Relaxed structures from a DFT study of Ru on Mo's site in free-standing monolayer 2H-MoTe2

They can include metastable forms and reference structures, such as a clean host or a free molecule. Learned potentials proposed many of the starting structures, and made any amorphous part.

A slab (Mo35RuTe72, charge +2), relaxed in r2SCAN+rVV10:
108
Lattice="21.2375 0 0 -10.6187 18.3922 0 0 0 20" pbc="T T F"
Te 0.001 2.019 8.248
Te 7.085 2.049 8.201
Te 10.619 2.049 8.198
Te 14.154 2.049 8.201
Te 3.555 2.052 8.189
Te 17.685 2.052 8.188
Te -1.77 5.109 8.198
Te 1.772 5.109 8.197
Te 5.317 5.111 8.202
Te 8.852 5.11 8.2
Te 12.387 5.111 8.2
Te 15.922 5.111 8.202
Te -3.543 8.17 8.205
Te 0.001 8.171 8.207
Te 3.545 8.17 8.205
Te 7.085 8.172 8.198
Te 10.62 8.171 8.201
Te 14.155 8.172 8.198
Te -5.315 11.238 8.205
Te -1.771 11.239 8.203
Te 1.773 11.239 8.203
Te 5.317 11.238 8.205
Te 8.852 11.232 8.201
Te 12.388 11.232 8.201
Te -7.079 14.305 8.198
Te -3.542 14.307 8.205
Te 0.001 14.308 8.203
Te 3.544 14.307 8.205
Te 7.082 14.305 8.197
Te 10.62 14.288 8.189
Te -8.871 17.384 8.246
Te -5.309 17.372 8.199
Te -1.771 17.377 8.205
Te 1.772 17.377 8.204
Te 5.311 17.372 8.198
Te 8.873 17.384 8.246
Ru 0.001 -0.001 10
Mo 3.54 0.019 10.001
Mo 7.069 0.009 10
Mo 10.62 0.011 9.999
Mo 14.17 0.008 9.999
Mo 17.699 0.019 10
Mo 1.789 3.06 10.001
Mo 5.31 3.064 10
Mo 8.852 3.068 9.999
Mo 12.387 3.068 9.999
Mo 15.93 3.065 9.999
Mo 19.45 3.059 10
Mo 0.001 6.114 10
Mo 3.541 6.118 10
Mo 7.083 6.132 9.999
Mo 10.619 6.13 9.999
Mo 14.156 6.132 9.999
Mo 17.698 6.118 10
Mo -1.773 9.192 9.999
Mo 1.775 9.192 9.999
Mo 5.32 9.191 9.999
Mo 8.85 9.193 9.999
Mo 12.389 9.193 9.999
Mo 15.92 9.191 9.999
Mo -3.544 12.262 9.999
Mo 0.001 12.262 9.999
Mo 3.546 12.261 9.999
Mo 7.092 12.268 9.999
Mo 10.62 12.262 10
Mo 14.147 12.267 10
Mo -5.322 15.334 10
Mo -1.772 15.332 9.999
Mo 1.774 15.333 9.999
Mo 5.325 15.335 9.999
Mo 8.866 15.317 10
Mo 12.374 15.317 10
Te 0.001 2.019 11.753
Te 7.086 2.049 11.799
Te 10.62 2.049 11.8
Te 14.154 2.049 11.798
Te 3.555 2.052 11.812
Te 17.684 2.052 11.811
Te -1.77 5.109 11.803
Te 1.772 5.11 11.803
Te 5.318 5.111 11.797
Te 8.852 5.11 11.798
Te 12.387 5.11 11.798
Te 15.922 5.111 11.797
Te -3.543 8.171 11.794
Te 0.001 8.172 11.793
Te 3.545 8.171 11.794
Te 7.084 8.172 11.801
Te 10.62 8.171 11.798
Te 14.155 8.172 11.801
Te -5.314 11.238 11.794
Te -1.771 11.239 11.795
Te 1.773 11.239 11.795
Te 5.317 11.238 11.793
Te 8.852 11.232 11.798
Te 12.388 11.232 11.798
Te -7.079 14.304 11.802
Te -3.541 14.307 11.794
Te 0.001 14.308 11.794
Te 3.544 14.307 11.792
Te 7.081 14.305 11.801
Te 10.62 14.288 11.811
Te -8.871 17.383 11.755
Te -5.308 17.372 11.801
Te -1.77 17.377 11.794
Te 1.772 17.377 11.794
Te 5.31 17.372 11.801
Te 8.872 17.383 11.754

A slab (Mo35RuTe72, charge +2, net moment 2 μB), relaxed in r2SCAN+rVV10:
108
Lattice="21.2375 0 0 -10.6187 18.3922 0 0 0 20" pbc="T T F"
Te 3.544 2.031 8.19
Te 7.08 2.044 8.194
Te 10.611 2.048 8.201
Te 14.14 2.045 8.208
Te 17.654 2.068 8.175
Te -1.782 5.123 8.168
Te 1.753 5.084 8.195
Te 5.303 5.102 8.211
Te 8.842 5.11 8.2
Te 12.376 5.116 8.198
Te 15.917 5.123 8.207
Te -3.545 8.177 8.199
Te 0.004 8.161 8.214
Te 3.542 8.163 8.2
Te 7.075 8.177 8.198
Te 10.614 8.18 8.2
Te 14.15 8.179 8.2
Te -5.302 11.237 8.2
Te -1.763 11.234 8.2
Te 1.777 11.236 8.202
Te 5.32 11.244 8.201
Te 8.852 11.249 8.212
Te 12.388 11.24 8.193
Te -7.062 14.29 8.204
Te -3.527 14.298 8.196
Te 0.009 14.302 8.201
Te 3.552 14.308 8.216
Te 7.092 14.332 8.196
Te 10.631 14.309 8.191
Te -8.806 17.346 8.186
Te -5.287 17.363 8.205
Te -1.764 17.365 8.201
Te 1.765 17.373 8.202
Te 5.291 17.373 8.171
Te -0.044 1.976 8.301
Te 8.886 17.443 8.302
Mo 7.093 0.009 9.999
Mo 10.614 0.004 10
Mo 17.594 0.059 10.001
Mo 1.796 3.049 9.999
Mo 5.305 3.042 9.999
Mo 8.837 3.065 9.999
Mo 12.375 3.076 10
Mo 15.909 3.076 10
Mo 19.363 3.126 10
Mo -3.529 6.135 9.999
Mo -0.019 6.094 9.999
Mo 3.516 6.116 9.999
Mo 7.079 6.137 9.999
Mo 10.608 6.137 9.999
Mo 14.142 6.138 9.999
Mo -1.776 9.192 9.999
Mo 1.785 9.191 9.999
Mo 5.308 9.197 10
Mo 8.844 9.193 9.999
Mo 12.383 9.207 9.998
Mo 15.923 9.198 9.998
Mo 14.157 12.246 9.998
Mo -3.53 12.262 9.998
Mo 0.005 12.259 10
Mo 3.551 12.251 10.001
Mo 7.08 12.289 10
Mo 10.636 12.277 9.999
Mo -8.833 15.338 9.999
Mo -5.293 15.317 9.999
Mo -1.765 15.318 9.999
Mo 1.771 15.334 10.001
Mo 8.874 15.313 10.001
Mo 5.331 15.361 10.001
Ru -10.441 18.291 10.001
Mo -7.08 18.374 9.999
Mo 3.541 18.381 10.001
Te -0.044 1.977 11.699
Te 8.887 17.443 11.7
Te 3.544 2.031 11.809
Te 7.079 2.044 11.804
Te 10.61 2.048 11.798
Te 14.139 2.046 11.793
Te 17.654 2.069 11.825
Te -1.783 5.124 11.83
Te 1.753 5.084 11.803
Te 5.303 5.102 11.786
Te 8.842 5.111 11.798
Te 12.376 5.117 11.8
Te 15.917 5.125 11.791
Te -3.546 8.178 11.798
Te 0.003 8.161 11.783
Te 3.541 8.162 11.799
Te 7.075 8.177 11.8
Te 10.614 8.18 11.797
Te 14.15 8.18 11.797
Te -5.302 11.237 11.796
Te -1.763 11.234 11.798
Te 1.776 11.235 11.798
Te 5.32 11.244 11.799
Te 8.852 11.249 11.787
Te 12.389 11.24 11.803
Te -7.062 14.289 11.793
Te -3.528 14.297 11.802
Te 0.008 14.302 11.799
Te 3.552 14.308 11.786
Te 7.092 14.331 11.806
Te 10.633 14.308 11.808
Te -8.805 17.346 11.813
Te -5.287 17.363 11.793
Te -1.764 17.365 11.798
Te 1.764 17.374 11.8
Te 5.291 17.374 11.832

A slab (Mo35RuTe72), relaxed in r2SCAN+rVV10:
108
Lattice="21.2375 0 0 -10.6187 18.3922 0 0 0 20" pbc="T T F"
Te 7.111 2.043 8.221
Te 10.632 2.044 8.207
Te 14.158 2.038 8.197
Te 17.7 2.019 8.203
Te 3.618 2.089 8.163
Te -1.748 5.065 8.195
Te 1.79 5.12 8.174
Te 5.325 5.137 8.22
Te 8.863 5.117 8.2
Te 12.398 5.111 8.209
Te 15.941 5.094 8.218
Te -3.54 8.158 8.211
Te -0.001 8.151 8.226
Te 3.541 8.184 8.197
Te 7.086 8.186 8.207
Te 10.625 8.182 8.209
Te 14.161 8.176 8.2
Te -5.324 11.247 8.211
Te -1.782 11.232 8.201
Te 1.755 11.232 8.206
Te 5.294 11.233 8.205
Te 8.843 11.242 8.197
Te 12.382 11.258 8.218
Te -7.105 14.346 8.194
Te -3.561 14.316 8.226
Te -0.014 14.296 8.206
Te 3.514 14.291 8.198
Te 7.043 14.279 8.209
Te 10.598 14.319 8.202
Te 8.754 17.316 8.155
Te -5.29 17.383 8.173
Te -1.761 17.367 8.196
Te 1.756 17.361 8.206
Te 5.268 17.353 8.208
Te 0.082 1.937 8.347
Te -8.902 17.495 8.349
Mo 14.137 0.003 10
Mo 3.686 0.116 10.001
Mo 15.929 3.033 10.001
Mo 19.453 3.042 10.001
Mo 1.944 3.134 10.001
Mo 5.339 3.082 10.001
Mo 8.879 3.081 10.001
Mo 12.405 3.063 10.001
Mo -3.508 6.104 10.001
Mo 0.012 6.077 10.001
Mo 7.107 6.149 10.001
Mo 10.626 6.135 10.001
Mo 14.167 6.136 10
Mo 3.524 6.161 10.001
Mo -1.78 9.194 10.001
Mo 1.78 9.193 10.001
Mo 5.304 9.197 10.001
Mo 8.855 9.213 10.001
Mo 12.397 9.201 10
Mo 15.92 9.192 10
Mo 7.07 12.242 10
Mo -7.086 12.303 10
Mo -3.547 12.253 10.001
Mo -0.017 12.252 10.001
Mo 3.524 12.259 10.001
Mo 10.59 12.279 10
Mo -1.767 15.337 10.001
Mo 1.759 15.315 10.001
Mo 5.273 15.307 10
Mo 8.804 15.338 10
Mo 12.361 15.323 10
Mo -5.35 15.364 10.001
Ru 10.322 18.223 10
Mo 7.065 18.347 10
Mo -3.522 18.362 10.001
Mo -0.002 18.387 10.001
Te 0.082 1.936 11.655
Te -8.902 17.495 11.653
Te 7.111 2.042 11.781
Te 10.632 2.044 11.795
Te 14.158 2.038 11.804
Te 17.7 2.018 11.799
Te 3.618 2.089 11.84
Te -1.748 5.065 11.807
Te 1.79 5.12 11.829
Te 5.325 5.137 11.782
Te 8.863 5.117 11.801
Te 12.398 5.111 11.792
Te 15.941 5.094 11.783
Te -3.54 8.158 11.79
Te -0.001 8.151 11.776
Te 3.541 8.184 11.806
Te 7.086 8.186 11.795
Te 10.626 8.182 11.793
Te 14.161 8.176 11.801
Te -5.324 11.247 11.79
Te -1.783 11.232 11.801
Te 1.755 11.233 11.796
Te 5.294 11.234 11.796
Te 8.844 11.242 11.804
Te 12.382 11.258 11.783
Te -7.106 14.345 11.807
Te -3.561 14.316 11.776
Te -0.014 14.296 11.796
Te 3.514 14.291 11.803
Te 7.043 14.279 11.792
Te 10.598 14.32 11.799
Te 8.754 17.316 11.845
Te -5.29 17.382 11.828
Te -1.761 17.367 11.805
Te 1.756 17.361 11.796
Te 5.268 17.353 11.793

A slab (Mo35RuTe72, net moment 2 μB), relaxed in r2SCAN+rVV10:
108
Lattice="21.2375 0 0 -10.6187 18.3922 0 0 0 20" pbc="T T F"
Te 7.085 2.045 8.214
Te 10.622 2.047 8.207
Te 14.16 2.046 8.204
Te 17.701 2.035 8.216
Te 3.556 2.054 8.177
Te -1.765 5.145 8.159
Te 1.763 5.117 8.185
Te 5.306 5.115 8.216
Te 8.851 5.11 8.205
Te 12.394 5.11 8.211
Te 15.94 5.114 8.216
Te -3.541 8.187 8.207
Te 0.002 8.177 8.221
Te 3.54 8.176 8.203
Te 7.08 8.175 8.209
Te 10.621 8.174 8.209
Te 14.16 8.176 8.202
Te -5.307 11.243 8.206
Te -1.769 11.245 8.201
Te 1.767 11.242 8.207
Te 5.305 11.236 8.21
Te 8.848 11.236 8.202
Te 12.392 11.242 8.216
Te -7.067 14.305 8.187
Te -3.539 14.309 8.216
Te -0.002 14.306 8.207
Te 3.527 14.298 8.202
Te 7.066 14.296 8.215
Te 10.623 14.299 8.2
Te 8.796 17.337 8.189
Te -5.29 17.367 8.185
Te -1.764 17.373 8.203
Te 1.765 17.371 8.211
Te 5.283 17.356 8.198
Te -0.009 1.949 8.341
Te -8.863 17.394 8.282
Mo 3.623 0.045 9.998
Mo 10.615 0.004 10.003
Mo 14.157 0.002 10.002
Mo 1.852 3.109 9.999
Mo 5.305 3.063 10.001
Mo 8.857 3.071 10.003
Mo 12.393 3.063 10.002
Mo 15.924 3.063 10.001
Mo -1.815 3.179 9.999
Mo -3.512 6.145 10.001
Mo -0.007 6.112 10.001
Mo 3.52 6.139 10.001
Mo 7.085 6.133 10.002
Mo 10.618 6.13 10.002
Mo 14.164 6.14 10.002
Mo -1.776 9.211 10.002
Mo 1.781 9.203 10.002
Mo 5.307 9.192 10.003
Mo 8.851 9.199 10.002
Mo 12.394 9.192 10.002
Mo 15.922 9.201 10.001
Mo 7.081 12.249 10.002
Mo -7.067 12.277 10
Mo -3.536 12.258 10.001
Mo -0.005 12.262 10.003
Mo 3.535 12.263 10.003
Mo 10.609 12.263 10.001
Mo -5.322 15.339 10
Mo -1.764 15.336 10.002
Mo 1.767 15.322 10.003
Mo 5.285 15.323 10.002
Mo 8.852 15.318 9.999
Mo 12.409 15.284 9.998
Ru 10.508 18.21 9.996
Mo -3.534 18.381 10.001
Mo 7.046 18.356 10
Te -0.009 1.946 11.653
Te -8.865 17.396 11.712
Te 7.084 2.045 11.789
Te 10.623 2.047 11.798
Te 14.162 2.047 11.8
Te 17.703 2.035 11.783
Te 3.554 2.052 11.821
Te -1.765 5.143 11.841
Te 1.762 5.114 11.816
Te 5.306 5.115 11.788
Te 8.851 5.111 11.8
Te 12.394 5.111 11.794
Te 15.941 5.114 11.786
Te -3.541 8.186 11.795
Te 0.002 8.175 11.782
Te 3.539 8.175 11.801
Te 7.081 8.175 11.796
Te 10.621 8.174 11.796
Te 14.161 8.176 11.801
Te -5.308 11.243 11.797
Te -1.77 11.245 11.803
Te 1.767 11.242 11.798
Te 5.306 11.236 11.796
Te 8.85 11.237 11.801
Te 12.392 11.243 11.787
Te -7.069 14.306 11.812
Te -3.541 14.31 11.786
Te -0.003 14.306 11.798
Te 3.528 14.299 11.803
Te 7.069 14.297 11.787
Te 10.624 14.3 11.8
Te 8.8 17.339 11.807
Te -5.293 17.367 11.815
Te -1.765 17.373 11.801
Te 1.766 17.371 11.794
Te 5.285 17.357 11.805

A slab (Mo35RuTe72, charge +1, net moment 1 μB), relaxed in r2SCAN+rVV10:
108
Lattice="21.2375 0 0 -10.6187 18.3922 0 0 0 20" pbc="T T F"
Te 7.098 2.048 8.209
Te 10.626 2.047 8.202
Te 14.155 2.043 8.199
Te 17.691 2.033 8.196
Te 3.582 2.068 8.176
Te -1.757 5.085 8.197
Te 1.781 5.124 8.177
Te 5.322 5.123 8.209
Te 8.858 5.114 8.201
Te 12.393 5.112 8.204
Te 15.933 5.102 8.211
Te -3.542 8.164 8.207
Te -0.002 8.162 8.215
Te 3.544 8.177 8.202
Te 7.086 8.179 8.203
Te 10.623 8.177 8.204
Te 14.158 8.174 8.199
Te -5.319 11.243 8.206
Te -1.777 11.235 8.202
Te 1.763 11.235 8.205
Te 5.304 11.234 8.205
Te 8.847 11.237 8.199
Te 12.385 11.247 8.211
Te -7.093 14.328 8.197
Te -3.551 14.31 8.216
Te -0.008 14.301 8.205
Te 3.526 14.297 8.202
Te 7.059 14.289 8.205
Te 10.606 14.305 8.195
Te 8.8 17.343 8.192
Te -5.291 17.372 8.176
Te -1.766 17.373 8.202
Te 1.762 17.368 8.205
Te 5.285 17.361 8.205
Te 0.043 1.974 8.301
Te -8.888 17.442 8.302
Mo 10.618 0.004 10
Mo 14.149 0.006 10
Mo 3.637 0.061 10
Mo 15.928 3.047 10
Mo 19.447 3.049 10
Mo 1.871 3.12 10
Mo 5.324 3.074 10
Mo 8.864 3.074 10
Mo 12.396 3.066 10
Mo -3.521 6.113 10
Mo 0.012 6.097 10
Mo 3.535 6.136 10
Mo 7.094 6.14 10
Mo 10.623 6.134 10
Mo 14.161 6.134 10
Mo -1.778 9.192 10
Mo 1.776 9.192 10
Mo 5.313 9.194 10
Mo 8.854 9.202 10
Mo 12.393 9.197 10
Mo 15.921 9.192 10
Mo -7.085 12.286 10
Mo -3.547 12.256 10
Mo -0.009 12.256 10
Mo 3.534 12.259 10
Mo 7.079 12.251 10
Mo 10.602 12.271 10
Mo -1.77 15.334 10
Mo 1.764 15.323 10
Mo 5.294 15.318 10
Mo 8.83 15.331 10
Mo 12.364 15.316 10
Mo -5.333 15.354 10
Ru 10.439 18.289 10
Mo -3.538 18.385 10
Mo 7.073 18.374 10
Te 0.043 1.974 11.699
Te -8.888 17.442 11.698
Te 7.098 2.048 11.791
Te 10.626 2.047 11.798
Te 14.155 2.044 11.801
Te 17.691 2.033 11.804
Te 3.582 2.068 11.824
Te -1.757 5.085 11.802
Te 1.781 5.124 11.823
Te 5.322 5.123 11.791
Te 8.859 5.114 11.799
Te 12.393 5.112 11.795
Te 15.933 5.102 11.789
Te -3.542 8.164 11.793
Te -0.002 8.162 11.785
Te 3.544 8.177 11.798
Te 7.086 8.179 11.797
Te 10.624 8.177 11.796
Te 14.158 8.174 11.8
Te -5.319 11.243 11.793
Te -1.777 11.235 11.798
Te 1.763 11.235 11.796
Te 5.304 11.234 11.796
Te 8.847 11.237 11.801
Te 12.385 11.247 11.789
Te -7.093 14.328 11.802
Te -3.551 14.309 11.784
Te -0.008 14.301 11.796
Te 3.526 14.297 11.799
Te 7.059 14.289 11.795
Te 10.606 14.305 11.804
Te 8.801 17.343 11.808
Te -5.291 17.372 11.823
Te -1.766 17.373 11.798
Te 1.762 17.368 11.795
Te 5.285 17.361 11.795

A slab (Mo35RuTe72, charge +1, net moment 3 μB), relaxed in r2SCAN+rVV10:
108
Lattice="21.2375 0 0 -10.6187 18.3922 0 0 0 20" pbc="T T F"
Te 7.085 2.044 8.209
Te 10.62 2.047 8.2
Te 14.159 2.047 8.207
Te 17.694 2.032 8.208
Te 3.559 2.054 8.18
Te -1.764 5.134 8.159
Te 1.765 5.114 8.178
Te 5.305 5.117 8.212
Te 8.852 5.113 8.204
Te 12.392 5.111 8.204
Te 15.937 5.117 8.21
Te -3.541 8.182 8.206
Te 0.001 8.172 8.22
Te 3.541 8.177 8.2
Te 7.081 8.176 8.203
Te 10.618 8.177 8.202
Te 14.159 8.179 8.201
Te -5.31 11.244 8.2
Te -1.769 11.244 8.198
Te 1.766 11.239 8.201
Te 5.303 11.236 8.203
Te 8.849 11.241 8.201
Te 12.39 11.245 8.213
Te -7.07 14.31 8.189
Te -3.54 14.306 8.214
Te -0.005 14.304 8.2
Te 3.527 14.299 8.202
Te 7.067 14.295 8.209
Te 10.618 14.306 8.198
Te 8.796 17.346 8.193
Te -5.288 17.365 8.178
Te -1.764 17.374 8.203
Te 1.763 17.368 8.202
Te 5.278 17.355 8.193
Te -0.009 1.941 8.346
Te -8.852 17.395 8.279
Mo 3.635 0.042 10
Mo 10.622 0.006 10
Mo 1.851 3.115 10
Mo 5.312 3.066 10
Mo 8.856 3.07 10
Mo 12.384 3.066 10
Mo 15.932 3.07 10
Mo -1.83 3.169 10
Mo -3.513 6.135 10
Mo -0.004 6.102 10
Mo 3.516 6.141 10
Mo 7.083 6.136 10
Mo 10.625 6.135 10
Mo 14.16 6.14 10
Mo -5.313 9.206 10
Mo -1.778 9.211 10
Mo 1.782 9.201 10
Mo 5.311 9.195 10
Mo 8.85 9.202 10
Mo 12.388 9.192 10
Mo -7.067 12.28 10
Mo -3.541 12.253 10
Mo -0.002 12.262 10
Mo 3.532 12.261 10
Mo 7.075 12.25 10
Mo 10.611 12.271 10
Mo -5.318 15.342 10
Mo -1.764 15.333 10
Mo 1.761 15.322 10
Mo 5.293 15.325 10
Mo 8.842 15.325 10
Mo 12.403 15.289 10
Ru 10.519 18.198 10
Mo -3.54 18.38 10
Mo 3.531 18.387 10
Mo 7.033 18.362 10
Te -0.009 1.941 11.654
Te -8.852 17.395 11.721
Te 7.085 2.044 11.791
Te 10.62 2.047 11.8
Te 14.159 2.047 11.793
Te 17.694 2.033 11.792
Te 3.559 2.054 11.82
Te -1.764 5.134 11.841
Te 1.765 5.114 11.822
Te 5.305 5.117 11.787
Te 8.852 5.113 11.796
Te 12.392 5.111 11.796
Te 15.937 5.117 11.79
Te -3.541 8.182 11.794
Te 0.001 8.172 11.78
Te 3.541 8.177 11.8
Te 7.081 8.176 11.797
Te 10.618 8.177 11.798
Te 14.159 8.179 11.799
Te -5.31 11.244 11.801
Te -1.769 11.244 11.802
Te 1.766 11.239 11.799
Te 5.303 11.236 11.797
Te 8.849 11.24 11.799
Te 12.391 11.245 11.787
Te -7.07 14.31 11.812
Te -3.54 14.306 11.786
Te -0.005 14.304 11.8
Te 3.527 14.299 11.798
Te 7.067 14.295 11.791
Te 10.618 14.306 11.802
Te 8.796 17.347 11.807
Te -5.288 17.365 11.822
Te -1.764 17.375 11.797
Te 1.763 17.368 11.798
Te 5.278 17.355 11.807

A slab (Mo35RuTe72, charge +2), relaxed in HSE06:
108
Lattice="21.0747 0 0 -10.5374 18.2512 0 0 0 20" pbc="T T F"
Te 3.525 2.036 8.195
Te 7.03 2.032 8.207
Te 10.538 2.033 8.205
Te 14.046 2.033 8.208
Te 17.551 2.036 8.196
Te -1.757 5.068 8.205
Te 1.756 5.069 8.204
Te 5.275 5.071 8.208
Te 8.784 5.071 8.206
Te 12.292 5.071 8.207
Te 15.801 5.071 8.21
Te -3.517 8.107 8.211
Te 0 8.108 8.212
Te 3.517 8.107 8.21
Te 7.029 8.109 8.204
Te 10.538 8.109 8.207
Te 14.046 8.109 8.206
Te 8.783 11.147 8.207
Te 12.293 11.147 8.208
Te -5.274 11.151 8.211
Te -1.758 11.152 8.209
Te 1.758 11.152 8.208
Te 5.274 11.151 8.209
Te -7.026 14.194 8.204
Te -3.516 14.197 8.212
Te 0 14.197 8.209
Te 3.516 14.197 8.211
Te 7.027 14.195 8.203
Te 10.538 14.181 8.195
Te -5.27 17.239 8.206
Te -1.757 17.243 8.21
Te 1.758 17.243 8.21
Te 5.27 17.24 8.205
Te -8.807 17.252 8.249
Te 8.806 17.252 8.25
Te 0 1.999 8.253
Mo 3.506 0.016 9.999
Mo 7.015 0.006 9.998
Mo 10.537 0.009 9.998
Mo 14.061 0.006 9.999
Mo 17.568 0.016 10
Mo 1.769 3.032 10
Mo 5.266 3.04 9.998
Mo 8.782 3.044 9.998
Mo 12.293 3.044 9.999
Mo 15.809 3.04 10
Mo 19.306 3.032 10.001
Mo 0 6.067 9.999
Mo 3.511 6.071 9.998
Mo 7.028 6.084 9.998
Mo 10.538 6.083 9.998
Mo 14.047 6.084 9.999
Mo 17.564 6.071 10
Mo -1.76 9.121 9.999
Mo 1.76 9.121 9.998
Mo 5.277 9.12 9.997
Mo 8.782 9.123 9.998
Mo 12.293 9.123 9.999
Mo 15.798 9.12 9.999
Mo -3.518 12.167 9.998
Mo 0 12.167 9.998
Mo 3.519 12.167 9.997
Mo 7.036 12.174 9.997
Mo 10.538 12.17 9.998
Mo 14.039 12.174 9.999
Mo -5.283 15.217 9.998
Mo -1.759 15.215 9.998
Mo 1.759 15.215 9.997
Mo 5.284 15.217 9.997
Mo 8.797 15.205 9.999
Mo 12.279 15.206 9.999
Ru -10.538 18.249 10
Te 0.001 1.999 11.747
Te 3.526 2.036 11.804
Te 7.03 2.032 11.789
Te 10.537 2.032 11.791
Te 14.045 2.032 11.79
Te 17.549 2.036 11.805
Te -1.756 5.07 11.795
Te 1.757 5.07 11.794
Te 5.275 5.072 11.788
Te 8.784 5.071 11.79
Te 12.291 5.071 11.79
Te 15.8 5.072 11.79
Te -3.516 8.108 11.787
Te 0 8.109 11.784
Te 3.517 8.108 11.786
Te 7.029 8.109 11.791
Te 10.537 8.109 11.789
Te 14.046 8.109 11.792
Te 8.782 11.147 11.788
Te 12.292 11.147 11.789
Te -5.274 11.151 11.786
Te -1.758 11.153 11.787
Te 1.759 11.153 11.786
Te 5.274 11.152 11.785
Te -7.026 14.194 11.793
Te -3.515 14.197 11.785
Te 0 14.197 11.786
Te 3.516 14.197 11.783
Te 7.026 14.194 11.792
Te 10.537 14.18 11.802
Te -5.269 17.239 11.792
Te -1.757 17.242 11.786
Te 1.757 17.242 11.786
Te 5.269 17.237 11.792
Te 8.805 17.25 11.75
Te -8.805 17.251 11.75

A slab (Mo35RuTe72, net moment 2 μB), relaxed in HSE06:
108
Lattice="21.0747 0 0 -10.5374 18.2512 0 0 0 20" pbc="T T F"
Te 3.529 2.036 8.187
Te 7.033 2.028 8.22
Te 10.543 2.03 8.21
Te 14.055 2.027 8.208
Te 17.57 2.008 8.235
Te -1.75 5.112 8.157
Te 1.749 5.078 8.189
Te 5.266 5.076 8.221
Te 8.785 5.07 8.209
Te 12.303 5.068 8.218
Te 15.823 5.072 8.222
Te -3.515 8.125 8.214
Te 0.002 8.114 8.228
Te 3.512 8.113 8.206
Te 7.028 8.11 8.213
Te 10.542 8.109 8.213
Te 14.053 8.112 8.207
Te 5.263 11.145 8.213
Te 8.781 11.146 8.207
Te -5.268 11.157 8.21
Te -1.757 11.159 8.205
Te 1.752 11.155 8.211
Te 12.298 11.154 8.223
Te -7.018 14.197 8.197
Te -3.515 14.2 8.223
Te -0.004 14.194 8.21
Te 3.498 14.184 8.205
Te 7.011 14.179 8.224
Te 10.541 14.185 8.207
Te -5.247 17.232 8.189
Te -1.75 17.239 8.206
Te 1.751 17.235 8.217
Te 5.236 17.215 8.199
Te 8.725 17.194 8.191
Te -8.798 17.266 8.295
Te -0.01 1.921 8.359
Mo 3.601 0.04 10
Mo 10.533 0.003 10
Mo 14.05 -0.002 10
Mo 5.267 3.041 10
Mo 8.792 3.046 10
Mo 12.301 3.034 10
Mo 15.798 3.037 10
Mo 1.838 3.091 10
Mo -1.794 3.177 10
Mo -3.482 6.099 10
Mo -0.006 6.065 10
Mo 3.494 6.094 10
Mo 7.033 6.084 10
Mo 10.538 6.081 10
Mo 14.06 6.092 10
Mo -1.763 9.143 10
Mo 1.769 9.132 10
Mo 5.265 9.119 10
Mo 8.785 9.126 10
Mo 12.3 9.118 10
Mo 15.798 9.132 10
Mo 7.023 12.146 10
Mo -7.012 12.183 10
Mo -3.51 12.163 10
Mo -0.007 12.168 10
Mo 3.507 12.166 9.999
Mo 10.526 12.167 10
Mo -5.284 15.224 10
Mo -1.75 15.218 10
Mo 1.752 15.2 9.999
Mo 5.238 15.202 9.999
Mo 8.784 15.198 10
Mo 12.309 15.169 10
Ru 10.407 18.049 10.001
Mo -3.505 18.237 10
Mo 6.99 18.182 10
Te -0.01 1.922 11.642
Te -8.798 17.266 11.706
Te 3.529 2.036 11.813
Te 7.033 2.028 11.779
Te 10.543 2.03 11.789
Te 14.055 2.027 11.792
Te 17.57 2.008 11.765
Te -1.75 5.113 11.843
Te 1.749 5.079 11.811
Te 5.266 5.077 11.779
Te 8.785 5.07 11.79
Te 12.303 5.068 11.782
Te 15.823 5.072 11.777
Te -3.515 8.125 11.786
Te 0.002 8.114 11.772
Te 3.512 8.113 11.793
Te 7.028 8.11 11.786
Te 10.541 8.109 11.786
Te 14.053 8.112 11.793
Te 5.263 11.145 11.786
Te 8.781 11.146 11.792
Te -5.267 11.157 11.789
Te -1.757 11.159 11.794
Te 1.752 11.155 11.788
Te 12.298 11.154 11.777
Te -7.018 14.197 11.803
Te -3.515 14.2 11.776
Te -0.004 14.194 11.789
Te 3.498 14.184 11.794
Te 7.01 14.179 11.775
Te 10.541 14.185 11.793
Te -5.247 17.232 11.811
Te -1.75 17.239 11.793
Te 1.751 17.235 11.782
Te 5.235 17.215 11.8
Te 8.724 17.194 11.809
